Relaxed structures: Pbcn Mo2C(111) on Im-3m W(110)

1 cell of Mo2C(111) on 7 of W(110), with [10-1] along [3-3-1]; the film is strained by +3.1% and −2.5% in the plane and −0.3% along its normal. The learned potential PET-MAD placed the film on the substrate, for up to three pairs of terminations. DFT then relaxed up to 6 Å on each side of the interface, with the rest of the substrate held and the rest of the film rigid, and the same atoms of each slab alone.

The strained slab of Pbcn Mo2C(111) alone (16 C and 32 Mo atoms), relaxed in r2SCAN+rVV10:
48
Lattice="-6.3832 2.5792 0 0 -7.7376 0 0 0 24" pbc="T T F"
Mo -0.576 -1.713 6.485
Mo -5.446 -1.152 6.762
C -3.702 -4.71 7.347
Mo -2.862 -2.696 7.289
C -3.557 -0.739 7.317
Mo -1.796 -5.369 7.546
Mo -5.579 -4.093 7.894
Mo -4.336 1.101 8.052
C -6.339 1.725 8.232
C -6.305 -2.157 8.253
Mo -1.918 -0.159 8.521
Mo -0.687 -2.842 8.846
Mo -4.524 -1.649 9.312
Mo -3.322 -4.157 9.569
Mo -0.772 -5.517 10.062
Mo -5.965 2.187 10.298
C -1.535 -3.643 10.603
C -1.556 0.247 10.555
Mo -3.538 0.845 10.749
Mo -2.194 -1.709 11.156
C -4.187 -4.971 11.325
C -4.167 -1.105 11.324
Mo -6.124 -0.452 11.58
Mo -4.934 -3.074 11.818
Mo -2.403 -4.426 12.33
Mo -1.198 -6.983 12.6
Mo -5.057 1.972 13.066
Mo -3.838 -0.638 13.342
C -5.793 -3.858 13.566
C -5.775 0.04 13.605
Mo -1.365 -1.956 13.782
Mo -0.044 -4.502 14.139
C -2.029 -3.921 14.339
C -2.057 -0.074 14.357
Mo -3.991 -3.283 14.534
Mo -2.786 -5.9 14.796
Mo -0.265 -7.2 15.317
Mo -5.347 0.517 15.648
Mo -2.834 -0.825 16.149
Mo -1.748 -3.548 16.356
C -3.626 -2.749 16.666
Mo -5.597 -2.167 16.728
C -3.61 1.019 16.733
Mo -4.342 -4.738 16.86
Mo -1.774 -6.027 17.306
C -6.363 -0.36 17.332
C -6.207 -4.112 17.484
Mo -0.511 -1.003 17.478

The interface (16 C, 32 Mo and 42 W atoms), relaxed in r2SCAN+rVV10:
90
Lattice="-6.3832 2.5792 0 0 -7.7376 0 0 0 38.4" pbc="T T F"
W -1.823 -6.445 7.264
W -5.47 -3.866 7.264
W -2.735 -3.866 7.264
W -6.382 -1.287 7.264
W -3.647 -1.287 7.264
W -0.911 -1.287 7.264
W -4.559 1.292 7.264
W -6.382 -5.157 9.415
W -3.646 -5.157 9.415
W -0.911 -5.157 9.415
W -4.558 -2.578 9.415
W -1.823 -2.578 9.415
W -5.47 0.001 9.415
W -2.734 0.001 9.415
W -1.824 -6.448 11.643
W -5.471 -3.869 11.643
W -2.736 -3.869 11.643
W 0 -3.869 11.643
W -3.648 -1.29 11.643
W -0.912 -1.29 11.643
W -4.559 1.29 11.643
W -3.645 -5.159 13.876
W -0.916 -5.166 13.869
W -4.561 -2.58 13.876
W -1.827 -2.579 13.879
W -5.47 0 13.874
W -2.734 0.001 13.882
W -0.008 -0.009 13.886
W -1.825 -6.481 16.138
W -5.483 -3.886 16.088
W -2.711 -3.852 16.113
W -0.02 -3.853 16.05
W -3.611 -1.282 16.119
W -4.562 1.292 16.094
W -0.944 -1.292 16.189
W -0.913 -5.124 18.216
W -4.53 -2.546 18.17
W -5.456 0.015 18.215
W -3.656 -5.203 18.255
W -6.374 2.558 18.435
W -2.835 0.024 18.667
W -1.944 -2.658 19.099
C -0.153 -1.889 20.003
C -0.231 -6.093 20.079
Mo -5.872 -1.412 20.299
Mo -4.603 -4.002 20.394
Mo -2.133 -5.363 20.634
C -2.84 0.404 20.898
C -2.717 -3.35 21.011
Mo -0.883 -0.166 21.002
Mo -4.755 1.101 21.141
Mo -3.549 -1.509 21.548
Mo -1.017 -2.808 22.019
Mo -6.188 -2.977 22.354
Mo -3.543 -4.207 22.875
Mo -2.453 0.855 23.096
C -4.38 -2.351 23.316
C -4.384 1.54 23.258
Mo -6.321 2.13 23.549
Mo -5.039 -0.409 23.854
C -0.66 -6.27 24.111
C -0.621 -2.392 24.067
Mo -2.585 -1.723 24.299
Mo -1.378 -4.341 24.589
Mo -5.248 -3.12 25.084
Mo -4.032 -5.672 25.35
Mo -1.484 -7.034 25.839
Mo -0.284 -1.894 26.078
C -2.238 -5.139 26.336
C -2.233 -1.255 26.33
Mo -4.204 -0.669 26.526
Mo -2.891 -3.214 26.907
C -4.869 -2.61 27.102
C -4.865 1.258 27.055
Mo -0.455 -4.566 27.357
Mo -5.619 -4.583 27.554
Mo -3.105 -5.928 28.084
Mo -1.905 -0.746 28.338
Mo -5.712 0.444 28.802
Mo -4.489 -2.253 29.146
C -0.086 -0.231 29.323
C -0.066 -4.119 29.429
Mo -2.073 -3.493 29.62
Mo -0.838 -6.051 29.722
Mo -4.631 -4.76 30.112
C -2.717 -5.421 30.281
C -2.802 -1.613 30.256
Mo -3.52 0.332 30.393
Mo -0.916 -1.218 30.86
Mo -5.869 -0.641 31.157

The strained slab of Pbcn Mo2C(111) alone (16 C and 32 Mo atoms), relaxed in r2SCAN+rVV10:
48
Lattice="-6.3832 2.5792 0 0 -7.7376 0 0 0 24" pbc="T T F"
C -0.194 -6.009 6.488
Mo -5.891 -1.365 6.544
C -0.068 -1.999 6.578
Mo -4.615 -4.087 6.717
Mo -2.076 -5.425 7.08
C -2.774 -3.403 7.218
Mo -0.783 -0.206 7.24
C -2.787 0.331 7.285
Mo -4.687 1.09 7.628
Mo -3.591 -1.578 7.84
Mo -1.051 -2.947 8.329
Mo -6.191 -2.95 8.681
Mo -3.64 -4.23 9.143
Mo -2.427 0.869 9.424
C -4.355 -2.335 9.633
C -4.382 1.507 9.65
Mo -6.354 2.122 9.839
Mo -5.065 -0.445 10.213
C -0.637 -6.276 10.435
C -0.644 -2.417 10.37
Mo -2.588 -1.738 10.635
Mo -1.366 -4.371 10.93
Mo -5.221 -3.14 11.393
Mo -4.029 -5.695 11.677
Mo -1.481 -7.057 12.166
Mo -0.281 -1.917 12.406
C -2.235 -5.162 12.663
C -2.23 -1.278 12.657
Mo -4.201 -0.692 12.853
Mo -2.888 -3.237 13.234
C -4.866 -2.634 13.429
C -4.862 1.235 13.383
Mo -0.452 -4.589 13.684
Mo -5.616 -4.606 13.881
Mo -3.102 -5.951 14.412
Mo -1.902 -0.769 14.665
Mo -5.709 0.42 15.129
Mo -4.486 -2.276 15.474
C -0.083 -0.254 15.65
C -0.063 -4.142 15.756
Mo -2.07 -3.516 15.947
Mo -0.835 -6.075 16.049
Mo -4.628 -4.784 16.44
C -2.714 -5.444 16.608
C -2.799 -1.636 16.583
Mo -3.517 0.309 16.72
Mo -0.913 -1.241 17.188
Mo -5.866 -0.664 17.484

The interface (16 C, 32 Mo and 42 W atoms), relaxed in r2SCAN+rVV10:
90
Lattice="-6.3832 2.5792 0 0 -7.7376 0 0 0 38.4" pbc="T T F"
W -1.823 -6.445 7.167
W -5.47 -3.866 7.167
W -2.735 -3.866 7.167
W -6.382 -1.287 7.167
W -3.647 -1.287 7.167
W -0.911 -1.287 7.167
W -4.559 1.292 7.167
W -6.382 -5.157 9.318
W -3.646 -5.157 9.318
W -0.911 -5.157 9.318
W -4.558 -2.578 9.318
W -1.823 -2.578 9.318
W -5.47 0.001 9.318
W -2.734 0.001 9.318
W -1.824 -6.448 11.546
W -5.471 -3.869 11.546
W -2.736 -3.869 11.546
W 0 -3.869 11.546
W -3.648 -1.29 11.546
W -0.912 -1.29 11.546
W -4.559 1.29 11.546
W -6.379 -5.155 13.779
W -3.644 -5.158 13.779
W -0.916 -5.16 13.787
W -4.554 -2.578 13.782
W -1.826 -2.59 13.784
W -5.464 -0.005 13.778
W -2.73 -0.002 13.784
W -1.836 -6.424 16.019
W -0.002 -3.895 16.016
W -5.439 -3.841 15.997
W -3.632 -1.305 16.027
W -0.897 -1.305 15.961
W -4.526 1.301 16.015
W -2.76 -3.877 16.07
W -6.331 -5.032 18.045
W -5.446 -0.07 18.099
W -1.79 -2.601 18.192
W -2.628 -0.014 18.201
W -0.986 -5.151 18.366
W -4.595 -2.576 18.473
W -3.695 -5.257 18.611
Mo -0.178 -1.31 20.032
Mo -3.889 -0.136 20.391
Mo -2.652 -2.909 20.639
C -4.567 -2.203 20.634
C -4.551 1.76 20.666
Mo -0.131 -4.141 20.804
Mo -5.345 -4.118 21.141
C -0.875 -6.08 21.409
Mo -2.763 -5.402 21.67
C -0.888 -2.3 21.666
Mo -1.671 -0.287 22.007
Mo -5.471 0.911 22.554
Mo -4.264 -1.665 22.76
Mo -1.708 -3.02 23.346
Mo -0.509 -5.655 23.481
C -2.469 -4.987 23.724
C -2.487 -1.108 23.752
Mo -4.438 -4.382 23.95
Mo -3.116 0.812 24.31
C -5.104 -2.453 24.512
C -5.089 1.421 24.533
Mo -0.682 -0.514 24.747
Mo -5.856 -0.557 25.021
Mo -3.316 -1.904 25.517
Mo -2.111 -4.46 25.787
Mo -5.975 -3.24 26.252
Mo -4.746 1.885 26.53
C -0.313 -0.039 26.75
C -0.319 -3.92 26.765
Mo -2.279 0.565 26.978
Mo -0.966 -1.991 27.342
C -2.976 -5.281 27.539
C -2.938 -1.384 27.538
Mo -4.904 -0.76 27.742
Mo -3.674 -3.353 27.986
Mo -1.201 -4.686 28.517
Mo -6.367 -4.674 28.756
Mo -3.778 -6.09 29.344
Mo -2.608 -0.95 29.569
C -4.526 -4.143 29.719
C -4.513 -0.275 29.89
Mo -0.072 -2.203 29.977
Mo -5.283 -2.202 30.131
Mo -2.702 -3.513 30.543
C -0.764 -4.075 30.677
C -0.905 -0.404 30.667
Mo -1.426 -6.113 30.754
Mo -5.456 -4.929 31.26

The strained slab of Pbcn Mo2C(111) alone (16 C and 32 Mo atoms), relaxed in r2SCAN+rVV10:
48
Lattice="-6.3832 2.5792 0 0 -7.7376 0 0 0 25.6" pbc="T T F"
Mo -6.292 1.147 7.159
C -4.563 -2.308 7.725
Mo -3.856 -0.278 7.718
C -4.455 1.755 7.684
Mo -2.629 -2.909 7.915
Mo -0.069 -4.209 8.24
C -0.832 -6.148 8.501
Mo -5.242 -4.171 8.504
C -0.787 -2.252 8.685
Mo -2.746 -5.474 8.858
Mo -1.585 -0.331 9.095
Mo -5.356 0.855 9.666
Mo -4.185 -1.663 9.927
Mo -1.677 -3.039 10.412
Mo -0.442 -5.632 10.649
C -2.417 -5.01 10.893
C -2.378 -1.118 10.902
Mo -4.384 -4.397 11.101
Mo -3.054 0.785 11.48
C -5.041 -2.475 11.69
C -5.031 1.39 11.684
Mo -0.616 -0.532 11.915
Mo -5.791 -0.58 12.183
Mo -3.244 -1.928 12.672
Mo -2.039 -4.484 12.943
Mo -5.903 -3.264 13.408
Mo -4.674 1.861 13.686
C -0.247 -3.944 13.92
C -0.241 -0.062 13.905
Mo -2.207 0.541 14.134
Mo -0.894 -2.015 14.498
C -2.904 -5.305 14.694
C -2.866 -1.408 14.694
Mo -4.832 -0.784 14.898
Mo -3.603 -3.377 15.142
Mo -1.129 -4.71 15.672
Mo -6.295 -4.698 15.912
Mo -3.706 -6.114 16.5
Mo -2.537 -0.974 16.724
C -4.454 -4.167 16.875
C -4.441 -0.299 17.046
Mo 0 -2.227 17.132
Mo -5.211 -2.226 17.287
Mo -2.63 -3.537 17.699
C -0.692 -4.099 17.833
C -0.833 -0.428 17.822
Mo -1.354 -6.137 17.91
Mo -5.384 -4.953 18.416
